Relaxed surfaces of Rh3Fe8Mn (Pmmm)

Miller indices refer to the conventional cell with roughly a = 4.2 Å, b = 4.2 Å, c = 8.8 Å. A slab's termination, or an adsorbate's site, needn't be the most stable one. Unless it was free, the lattice is the bulk crystal's, which may come from another functional.

A (010) slab (24 Fe, 3 Mn and 9 Rh atoms, net moment 90.2 μB), relaxed in r2SCAN with the first 12 atoms held:
36
Lattice="4.1576 0 0 0 8.8053 0 0 0 24.8282" pbc="T T F"
Rh 0 0 11.365
Fe 2.079 1.466 11.365
Rh 0 2.912 11.365
Mn 2.079 4.403 11.365
Rh 0 5.893 11.365
Fe 2.079 7.339 11.365
Fe 2.079 0 13.463
Fe 0 1.452 13.463
Fe 2.079 2.852 13.463
Fe 0 4.403 13.463
Fe 2.079 5.953 13.463
Fe 0 7.354 13.463
Mn 2.079 4.403 7.035
Fe 2.079 1.454 7.222
Fe 2.079 7.351 7.222
Rh 0 0 7.267
Rh 0 2.886 7.25
Rh 0 5.919 7.25
Fe 2.079 2.881 9.248
Fe 0 4.403 9.244
Fe 2.079 5.924 9.248
Fe 2.079 0 9.282
Fe 0 1.456 9.267
Fe 0 7.349 9.267
Rh 0 0 15.564
Fe 2.079 1.475 15.563
Rh 0 2.908 15.566
Mn 2.079 4.403 15.558
Rh 0 5.898 15.566
Fe 2.079 7.33 15.563
Fe 2.079 0 17.58
Fe 0 4.403 17.585
Fe 0 1.448 17.67
Fe 2.079 2.867 17.674
Fe 2.079 5.938 17.674
Fe 0 7.357 17.67

A (100) slab (24 Fe, 3 Mn and 9 Rh atoms, net moment 90.2 μB), relaxed in r2SCAN with the first 12 atoms held:
36
Lattice="4.1953 0 0 0 8.8053 0 0 0 24.734" pbc="T T F"
Rh 0 0 11.328
Fe 2.098 1.452 11.328
Rh 0 2.912 11.328
Fe 2.098 4.403 11.328
Rh 0 5.893 11.328
Fe 2.098 7.354 11.328
Fe 2.098 0 13.406
Fe 0 1.466 13.406
Fe 2.098 2.852 13.406
Mn 0 4.403 13.406
Fe 2.098 5.953 13.406
Fe 0 7.339 13.406
Rh 0 0 7.24
Fe 2.098 1.46 7.204
Rh 0 2.922 7.219
Rh 0 5.883 7.219
Fe 2.098 7.345 7.204
Fe 2.098 4.403 7.257
Fe 0 1.467 9.229
Mn 0 4.403 9.242
Fe 0 7.338 9.229
Fe 2.098 0 9.253
Fe 2.098 2.867 9.252
Fe 2.098 5.939 9.252
Rh 0 0 15.474
Fe 2.098 1.45 15.452
Rh 0 2.926 15.512
Fe 2.098 4.403 15.482
Rh 0 5.88 15.512
Fe 2.098 7.355 15.452
Fe 2.098 0 17.484
Fe 2.098 2.781 17.478
Fe 2.098 6.024 17.478
Fe 0 1.432 17.552
Fe 0 7.373 17.552
Mn 0 4.403 17.698

A (001) slab (16 Fe, 2 Mn and 6 Rh atoms, net moment 60.7 μB), relaxed in r2SCAN with the first 12 atoms held:
24
Lattice="4.1576 0 0 0 4.1953 0 0 0 30.4601" pbc="T T F"
Fe 2.079 0 11.548
Fe 0 2.098 11.534
Fe 2.079 2.098 12.934
Rh 0 0 12.994
Mn 2.079 0 14.485
Fe 0 2.098 14.485
Rh 0 0 15.975
Fe 2.079 2.098 16.036
Fe 2.079 0 17.421
Fe 0 2.098 17.436
Rh 0 0 18.887
Fe 2.079 2.098 18.887
Rh 0 0 7.239
Fe 2.079 2.098 7.259
Fe 2.079 0 8.59
Fe 0 2.098 8.594
Rh 0 0 10.102
Fe 2.079 2.098 10.057
Fe 0 2.098 20.312
Fe 2.079 0 20.352
Fe 2.079 2.098 21.748
Rh 0 0 21.833
Fe 0 2.098 23.114
Mn 2.079 0 23.39

A (113) slab (40 Fe, 5 Mn and 15 Rh atoms, net moment 151.3 μB), relaxed in r2SCAN:
60
Lattice="5.9064 0 0 2.8733 12.4908 0 0 0 22.7851" pbc="T T F"
Mn 4.5 2.017 7.086
Fe 4.361 6.167 7.247
Fe 7.263 10.282 7.217
Fe 2.907 12.356 7.229
Fe 1.395 1.97 7.283
Rh 5.942 4.153 7.288
Fe 1.513 6.193 7.26
Rh 2.941 8.261 7.287
Fe 4.478 10.312 7.255
Rh 5.868 12.389 7.261
Fe 2.91 4.187 7.375
Fe 5.88 8.243 7.35
Rh 3.003 2.078 9.28
Fe 5.923 2.062 9.336
Fe 1.467 4.126 9.336
Fe 4.464 4.124 9.307
Fe 2.956 6.176 9.326
Rh 5.902 6.219 9.319
Fe 4.392 8.266 9.325
Fe 7.398 8.277 9.333
Fe 5.886 10.277 9.263
Rh 2.931 10.371 9.277
Mn 4.425 12.448 9.314
Fe 7.342 12.452 9.297
Fe 3.017 0.007 11.431
Fe 1.526 2.031 11.367
Fe 4.476 2.047 11.387
Rh 2.98 4.113 11.393
Fe 5.933 4.113 11.393
Fe 1.484 6.178 11.398
Fe 4.434 6.194 11.418
Fe 2.943 8.218 11.355
Rh 5.903 8.258 11.392
Fe 4.417 10.358 11.393
Mn 7.37 10.358 11.393
Rh 2.93 12.458 11.393
Fe 4.493 4.099 13.449
Fe 5.943 6.163 13.449
Fe 3.004 2.049 13.459
Rh 5.964 2.007 13.466
Fe 1.496 4.101 13.478
Rh 2.957 6.148 13.505
Mn 4.408 8.268 13.471
Fe 7.397 8.264 13.488
Rh 5.902 10.345 13.508
Fe 2.947 10.439 13.522
Fe 4.441 12.45 13.46
Fe 7.341 12.439 13.452
Fe 3.049 4.038 15.41
Fe 2.953 12.473 15.435
Fe 4.447 2.032 15.525
Fe 1.598 2.058 15.538
Rh 5.924 4.072 15.497
Fe 4.565 6.255 15.502
Rh 2.965 8.327 15.524
Fe 4.355 10.404 15.53
Rh 5.892 12.455 15.498
Fe 5.926 8.36 15.556
Fe 7.476 10.434 15.568
Mn 1.46 6.208 15.699

A (112) slab (40 Fe, 5 Mn and 15 Rh atoms, net moment 151.4 μB), relaxed in r2SCAN with the first 24 atoms held:
60
Lattice="5.9064 0 0 -0.0533 10.6026 0 0 0 26.1898" pbc="T T F"
Fe 1.49 7.696 10.827
Fe 4.443 7.708 10.835
Fe 0.027 5.668 11.245
Rh 2.98 5.668 11.245
Fe 1.517 3.627 11.654
Fe 4.47 3.64 11.662
Rh 0.053 1.604 12.075
Fe 3.006 1.654 12.109
Fe 1.49 10.146 12.471
Mn 4.443 10.146 12.471
Fe 0.027 8.036 12.833
Rh 2.98 8.086 12.867
Fe 1.517 6.063 13.288
Fe 4.47 6.051 13.28
Rh 0.053 4.023 13.697
Fe 3.006 4.023 13.697
Fe 1.543 1.995 14.115
Fe 4.496 1.982 14.107
Rh 2.98 10.562 14.527
Fe 0.08 0.009 14.561
Mn 1.517 8.501 14.923
Fe 4.47 8.501 14.923
Rh 0.053 6.441 15.319
Fe 3.006 6.391 15.286
Rh 0.089 4.895 7.271
Fe 2.823 5.061 7.346
Mn 4.442 2.863 7.444
Fe 1.433 2.81 7.669
Fe 0.011 0.756 7.996
Rh 2.995 0.764 8.032
Fe 1.556 9.325 8.406
Fe 4.331 9.285 8.366
Fe 2.951 7.242 8.79
Rh 0.007 7.343 8.784
Fe 4.466 5.282 9.175
Fe 1.443 5.286 9.26
Fe 0.005 3.241 9.648
Rh 2.992 3.27 9.606
Mn 1.547 1.178 10.034
Fe 4.464 1.188 10.017
Rh 0.001 9.737 10.386
Fe 2.962 9.653 10.382
Fe 1.56 4.403 15.72
Fe 4.488 4.423 15.751
Fe 0.079 2.407 16.144
Rh 3.038 2.369 16.158
Fe 1.544 0.344 16.536
Fe 4.552 0.363 16.54
Rh 0.045 8.873 17.007
Fe 3.012 8.986 16.976
Fe 1.638 6.882 17.332
Mn 4.422 6.865 17.508
Fe 0.137 4.744 17.667
Rh 2.997 4.758 17.735
Fe 1.526 2.789 18.185
Fe 4.575 2.817 18.178
Rh 0.098 0.761 18.532
Fe 3.053 0.776 18.498
Fe 1.625 9.378 18.86
Fe 4.376 9.413 18.872

A (110) slab (32 Fe, 4 Mn and 12 Rh atoms, net moment 122.4 μB), relaxed in r2SCAN with the first 24 atoms held:
48
Lattice="5.9064 0 0 0 8.8053 0 0 0 24.6758" pbc="T T F"
Fe 1.517 1.466 10.123
Fe 4.47 1.452 10.123
Mn 1.517 4.403 10.123
Fe 4.47 4.403 10.123
Fe 1.517 7.339 10.123
Fe 4.47 7.354 10.123
Rh 0.053 0 11.6
Fe 3.006 0 11.6
Rh 0.053 2.912 11.6
Fe 3.006 2.852 11.6
Rh 0.053 5.893 11.6
Fe 3.006 5.953 11.6
Fe 1.543 1.452 13.076
Fe 4.496 1.466 13.076
Fe 1.543 4.403 13.076
Mn 4.496 4.403 13.076
Fe 4.496 7.339 13.076
Fe 1.543 7.354 13.076
Fe 0.08 0 14.553
Rh 3.033 0 14.553
Fe 0.08 2.852 14.553
Rh 3.033 2.912 14.553
Rh 3.033 5.893 14.553
Fe 0.08 5.953 14.553
Mn 4.508 4.403 7.058
Fe 4.598 1.427 7.273
Fe 1.351 1.47 7.279
Fe 1.42 4.403 7.33
Fe 1.351 7.336 7.279
Fe 4.598 7.378 7.273
Rh 2.979 0 8.601
Fe 0.018 2.89 8.641
Rh 3.001 2.916 8.581
Fe 0.018 5.915 8.641
Rh 3.001 5.889 8.581
Fe 0.037 0 8.673
Fe 4.563 1.411 16.041
Fe 4.532 4.403 16.002
Fe 4.563 7.395 16.041
Fe 1.53 1.499 16.072
Mn 1.566 4.403 16.104
Fe 1.53 7.306 16.072
Fe 2.933 0 17.419
Rh 0.157 0 17.484
Fe 3.245 2.777 17.461
Rh 5.899 2.936 17.476
Rh 5.899 5.869 17.476
Fe 3.245 6.028 17.461

A (101) slab (24 Fe, 3 Mn and 9 Rh atoms, net moment 91.3 μB), relaxed in r2SCAN with the first 16 atoms held:
36
Lattice="4.1953 0 0 0 9.7375 0 0 0 24.999" pbc="T T F"
Fe 2.098 1.691 10.267
Fe 2.098 6.65 10.31
Mn 0 3.094 10.93
Rh 0 7.962 10.93
Fe 2.098 9.275 11.549
Fe 2.098 4.496 11.592
Rh 0 0.858 12.173
Fe 0 5.749 12.183
Fe 2.098 2.206 12.809
Fe 2.098 7.075 12.809
Rh 0 3.554 13.446
Fe 0 8.401 13.435
Fe 2.098 9.654 14.027
Fe 2.098 4.875 14.069
Mn 0 1.318 14.689
Rh 0 6.187 14.689
Mn 0 4.828 7.149
Rh 0 9.717 7.315
Fe 2.098 1.352 7.83
Fe 2.098 6.382 7.886
Fe 0 7.526 8.427
Rh 0 2.621 8.451
Fe 2.098 3.976 8.947
Fe 2.098 8.819 8.995
Fe 0 0.434 9.673
Rh 0 5.319 9.661
Fe 2.098 2.733 15.328
Fe 2.098 7.522 15.261
Fe 0 4.001 16.069
Rh 0 8.803 16.06
Fe 2.098 0.512 16.464
Fe 2.098 5.381 16.499
Rh 0 1.785 17.153
Fe 0 6.502 17.185
Fe 2.098 3.184 17.611
Fe 2.098 7.86 17.564

A (103) slab (40 Fe, 5 Mn and 15 Rh atoms, net moment 152 μB), relaxed in r2SCAN with the first 24 atoms held:
60
Lattice="4.1953 0 0 0 15.2677 0 0 0 25.2167" pbc="T T F"
Fe 0 2.534 10.836
Rh 0 5.078 10.835
Fe 0 7.622 10.834
Rh 0 10.154 10.816
Mn 0 12.712 10.835
Rh 0 0.002 10.853
Fe 2.098 0.845 12.047
Fe 2.098 3.38 12.034
Fe 2.098 5.915 12.02
Fe 2.098 8.421 11.966
Fe 2.098 11.014 12.034
Fe 2.098 13.606 12.102
Rh 0 1.682 13.232
Fe 0 4.226 13.231
Rh 0 6.758 13.214
Mn 0 9.316 13.232
Fe 0 14.406 13.234
Rh 0 11.873 13.251
Fe 2.098 2.519 14.418
Fe 2.098 5.025 14.363
Fe 2.098 7.617 14.431
Fe 2.098 12.716 14.444
Fe 2.098 15.251 14.431
Fe 2.098 10.21 14.499
Fe 2.098 12.479 7.342
Fe 2.098 15.061 7.337
Fe 2.098 2.317 7.393
Fe 2.098 7.419 7.372
Fe 2.098 10.039 7.443
Fe 2.098 4.967 7.455
Mn 0 0.896 8.359
Rh 0 3.458 8.408
Fe 0 5.978 8.402
Rh 0 8.487 8.39
Fe 0 11.045 8.391
Rh 0 13.568 8.362
Fe 2.098 11.78 9.581
Fe 2.098 1.695 9.702
Fe 2.098 4.201 9.684
Fe 2.098 6.742 9.652
Fe 2.098 9.265 9.656
Fe 2.098 14.384 9.673
Fe 0 0.827 15.638
Rh 0 3.348 15.635
Mn 0 5.918 15.633
Rh 0 8.47 15.649
Fe 0 11.005 15.636
Rh 0 13.543 15.636
Fe 2.098 1.616 16.755
Fe 2.098 4.212 16.841
Fe 2.098 11.853 16.845
Fe 2.098 6.808 16.908
Fe 2.098 9.307 16.906
Fe 2.098 14.37 16.876
Rh 0 0.001 17.926
Rh 0 10.245 17.935
Rh 0 5.195 17.963
Fe 0 7.69 18.002
Fe 0 12.745 17.987
Mn 0 2.612 18.126

A (111) slab (32 Fe, 4 Mn and 12 Rh atoms, net moment 122.7 μB), relaxed in r2SCAN:
48
Lattice="5.9064 0 0 2.9266 9.2873 0 0 0 24.6162" pbc="T T F"
Fe 1.397 0.916 7.328
Fe 4.571 0.865 7.328
Rh 6.008 5.685 7.251
Fe 2.839 5.822 7.311
Mn 4.483 3.723 7.934
Fe 1.445 3.738 8.14
Rh 5.911 8.378 8.091
Fe 2.972 8.293 8.151
Fe 5.926 1.789 9.033
Rh 2.992 1.868 8.99
Fe 4.474 6.48 9.03
Fe 7.364 6.525 9.106
Rh 2.999 4.64 9.94
Fe 5.924 4.659 9.988
Fe 4.473 9.273 9.978
Fe 7.372 9.257 9.986
Mn 1.532 2.768 10.917
Fe 4.464 2.776 10.919
Rh 2.992 7.42 10.918
Fe 5.927 7.42 10.945
Fe 3.009 0.83 11.81
Rh 5.961 0.887 11.828
Fe 7.424 5.545 11.819
Fe 4.473 5.559 11.824
Rh 5.959 3.705 12.788
Fe 3.004 3.762 12.806
Fe 4.466 8.32 12.792
Fe 7.422 8.335 12.797
Fe 1.549 1.816 13.698
Mn 4.481 1.825 13.699
Fe 3.012 6.46 13.671
Rh 5.947 6.46 13.699
Fe 1.568 4.622 14.63
Fe 4.467 4.606 14.638
Fe 3.016 9.221 14.628
Rh 5.941 9.24 14.676
Fe 7.481 7.355 15.51
Rh 3.021 2.724 15.627
Fe 5.993 2.804 15.584
Fe 4.465 7.4 15.586
Fe 4.568 0.855 16.476
Rh 3.029 5.501 16.525
Fe 5.968 5.586 16.465
Mn 1.53 0.869 16.683
Fe 1.442 3.727 17.289
Fe 4.616 3.676 17.289
Fe 6.101 8.058 17.306
Rh 2.931 8.194 17.366

A (013) slab (40 Fe, 5 Mn and 15 Rh atoms, net moment 152.1 μB), relaxed in r2SCAN with the first 24 atoms held:
60
Lattice="4.1576 0 0 0 15.3602 0 0 0 25.2492" pbc="T T F"
Fe 0 2.632 10.846
Rh 0 5.206 10.827
Fe 0 7.762 10.833
Rh 0 10.313 10.846
Rh 0 0.059 10.864
Fe 0 12.863 10.859
Mn 2.079 4.351 12.048
Fe 2.079 6.959 11.98
Fe 2.079 9.472 12.047
Fe 2.079 12.031 12.048
Fe 2.079 14.591 12.049
Fe 2.079 1.743 12.116
Rh 0 8.643 13.232
Fe 0 11.199 13.237
Fe 0 0.941 13.264
Rh 0 3.497 13.269
Fe 0 6.07 13.251
Rh 0 13.75 13.251
Fe 2.079 10.396 14.385
Fe 2.079 0.109 14.453
Fe 2.079 2.668 14.454
Fe 2.079 5.181 14.521
Mn 2.079 7.789 14.453
Fe 2.079 12.91 14.452
Mn 2.079 13.054 7.218
Fe 2.079 0.279 7.281
Fe 2.079 2.865 7.366
Fe 2.079 5.319 7.428
Fe 2.079 7.923 7.361
Fe 2.079 10.369 7.45
Rh 0 1.773 8.371
Fe 0 4.309 8.383
Rh 0 6.878 8.399
Fe 0 9.4 8.43
Rh 0 11.972 8.414
Fe 0 14.532 8.411
Fe 2.079 3.553 9.602
Mn 2.079 0.947 9.665
Fe 2.079 6.074 9.669
Fe 2.079 8.629 9.655
Fe 2.079 11.2 9.667
Fe 2.079 13.696 9.706
Rh 0 12.08 15.646
Fe 0 14.636 15.637
Rh 0 1.831 15.662
Fe 0 4.373 15.669
Rh 0 6.935 15.687
Fe 0 9.494 15.652
Fe 2.079 13.856 16.849
Fe 2.079 1.01 16.911
Fe 2.079 3.528 16.88
Fe 2.079 6.092 16.915
Fe 2.079 8.585 16.975
Mn 2.079 11.223 16.951
Rh 0 0.049 17.934
Fe 0 2.602 18.03
Rh 0 5.124 17.962
Rh 0 10.187 17.984
Fe 0 12.873 17.982
Fe 0 7.673 18.092

A (102) slab (64 Fe, 8 Mn and 24 Rh atoms, net moment 242.5 μB), relaxed in r2SCAN:
96
Lattice="8.3905 0 0 0 12.1109 0 0 0 26.4311" pbc="T T F"
Mn 0.01 4.682 7.191
Fe 2.101 10.651 7.494
Rh 8.389 2.114 7.742
Rh 4.196 2.119 7.763
Fe 2.09 8.025 7.822
Fe 6.292 8.149 7.873
Fe 8.28 11.738 8.188
Fe 4.312 11.759 8.177
Fe 6.213 5.683 8.31
Fe 2.167 5.644 8.365
Fe 2.079 3.143 8.733
Fe 6.313 3.175 8.713
Rh 0.048 9.251 8.708
Rh 4.146 9.252 8.694
Fe 2.11 0.573 9.014
Fe 8.377 6.766 9.052
Fe 6.285 0.714 9.178
Fe 4.206 6.81 9.155
Fe 6.29 10.324 9.535
Rh 4.198 4.321 9.619
Rh 0 4.308 9.704
Fe 2.097 10.293 9.775
Mn 0.027 1.772 10.182
Mn 4.171 1.795 10.175
Fe 2.091 7.784 10.217
Fe 6.298 7.827 10.192
Fe 2.103 5.326 10.745
Fe 6.288 5.34 10.721
Rh 4.215 11.391 10.673
Rh 8.369 11.386 10.678
Fe 6.292 2.895 11.249
Fe 4.198 8.906 11.197
Fe 8.388 8.893 11.196
Fe 2.1 2.893 11.267
Fe 2.099 0.333 11.721
Fe 6.292 0.354 11.705
Rh 4.197 6.407 11.702
Rh 8.388 6.407 11.696
Fe 6.292 9.913 12.137
Fe 0.003 3.912 12.213
Fe 4.193 3.912 12.19
Fe 2.098 9.901 12.203
Rh 0.004 1.431 12.725
Rh 4.192 1.435 12.718
Fe 2.096 7.449 12.714
Fe 6.294 7.464 12.7
Fe 2.098 4.972 13.23
Fe 6.294 4.977 13.201
Mn 0 11.026 13.216
Mn 4.195 11.034 13.216
Fe 2.099 2.486 13.732
Fe 6.291 2.5 13.717
Rh 4.199 8.518 13.706
Rh 8.387 8.514 13.713
Fe 6.294 0.048 14.228
Fe 4.198 6.037 14.219
Fe 8.388 6.037 14.241
Fe 2.097 0.036 14.294
Rh 0.001 3.542 14.73
Rh 4.192 3.542 14.735
Fe 2.096 9.595 14.726
Fe 6.294 9.616 14.71
Fe 0.003 1.043 15.234
Fe 4.193 1.056 15.235
Fe 2.097 7.055 15.182
Fe 6.295 7.056 15.164
Fe 2.092 4.609 15.71
Fe 6.299 4.623 15.687
Rh 0.02 10.669 15.759
Rh 4.174 10.674 15.753
Fe 2.103 2.122 16.239
Fe 6.287 2.165 16.214
Mn 4.222 8.178 16.249
Mn 8.367 8.155 16.256
Rh 4.196 5.641 16.727
Fe 6.292 11.767 16.656
Rh 0.003 5.629 16.812
Fe 2.095 11.736 16.896
Fe 0.01 3.139 17.276
Fe 2.09 9.235 17.253
Fe 4.182 3.183 17.379
Fe 6.305 9.376 17.417
Rh 4.243 0.698 17.723
Rh 8.341 0.697 17.737
Fe 2.117 6.775 17.718
Fe 6.274 6.806 17.698
Fe 2.018 4.266 18.122
Fe 6.362 4.305 18.067
Fe 4.085 10.322 18.243
Fe 0.117 10.301 18.254
Fe 2.096 1.8 18.558
Fe 6.286 1.925 18.609
Rh 0.001 7.831 18.669
Rh 4.193 7.835 18.689
Fe 6.297 11.409 18.937
Mn 4.205 5.267 19.241

A (001) slab (64 Fe, 8 Mn and 24 Rh atoms, net moment 243.1 μB), relaxed in r2SCAN:
96
Lattice="4.1576 0 0 0 16.7811 0 0 0 31.9505" pbc="T T F"
Mn 2.079 0.025 7.09
Mn 2.079 12.634 7.112
Fe 0 2.122 7.359
Fe 0 14.667 7.382
Rh 0 0.025 8.635
Rh 0 12.535 8.641
Fe 2.079 2.162 8.697
Rh 0 4.249 8.697
Fe 2.079 6.109 8.676
Rh 0 8.487 8.704
Fe 2.079 10.346 8.695
Fe 2.079 14.682 8.725
Fe 2.079 0.01 10.11
Fe 0 2.137 10.124
Fe 2.079 4.213 10.128
Fe 0 6.362 10.067
Fe 2.079 8.339 10.083
Fe 0 10.465 10.116
Fe 2.079 12.528 10.086
Fe 0 14.661 10.137
Rh 0 0.007 11.558
Fe 2.079 2.106 11.56
Rh 0 4.231 11.584
Fe 2.079 6.301 11.572
Rh 0 8.395 11.595
Fe 2.079 10.458 11.55
Rh 0 12.566 11.57
Fe 2.079 14.667 11.555
Fe 2.079 0.003 13.029
Fe 0 2.114 13.012
Fe 2.079 4.205 13.044
Fe 0 6.304 13.035
Fe 2.079 8.389 13.047
Fe 0 10.483 13.032
Fe 2.079 12.572 13.033
Fe 0 14.682 13.007
Fe 2.079 2.108 14.417
Fe 2.079 6.3 14.44
Fe 2.079 10.487 14.428
Fe 2.079 14.685 14.413
Rh 0 0.008 14.468
Rh 0 4.207 14.492
Rh 0 8.394 14.502
Rh 0 12.587 14.479
Mn 2.079 0.005 15.959
Fe 0 2.104 15.964
Mn 2.079 4.197 15.985
Fe 0 6.299 15.998
Mn 2.079 8.396 15.991
Fe 0 10.494 15.986
Mn 2.079 12.588 15.966
Fe 0 14.69 15.953
Rh 0 0.004 17.448
Fe 2.079 2.097 17.522
Rh 0 4.196 17.472
Fe 2.079 6.295 17.538
Rh 0 8.399 17.483
Fe 2.079 10.499 17.533
Rh 0 12.597 17.458
Fe 2.079 14.69 17.511
Fe 2.079 -0.002 18.903
Fe 0 2.092 18.919
Fe 2.079 4.181 18.918
Fe 0 6.291 18.944
Fe 2.079 8.393 18.921
Fe 0 10.505 18.938
Fe 2.079 12.596 18.906
Fe 0 14.695 18.916
Rh 0 0.004 20.355
Fe 2.079 2.068 20.4
Rh 0 4.175 20.381
Fe 2.079 6.277 20.396
Rh 0 8.397 20.393
Fe 2.079 10.497 20.39
Rh 0 12.621 20.366
Fe 2.079 14.691 20.378
Fe 0 2.074 21.834
Fe 0 6.27 21.813
Fe 2.079 8.401 21.84
Fe 0 10.528 21.827
Fe 2.079 12.604 21.822
Fe 2.079 4.138 21.865
Fe 0 14.753 21.884
Fe 2.079 16.729 21.868
Rh 0 0.096 23.247
Fe 2.079 6.291 23.225
Fe 2.079 1.956 23.255
Rh 0 4.144 23.31
Rh 0 8.415 23.316
Fe 2.079 10.552 23.254
Rh 0 12.64 23.253
Fe 2.079 14.5 23.275
Fe 0 6.276 24.569
Fe 0 10.512 24.592
Mn 2.079 4.243 24.839
Mn 2.079 8.416 24.861
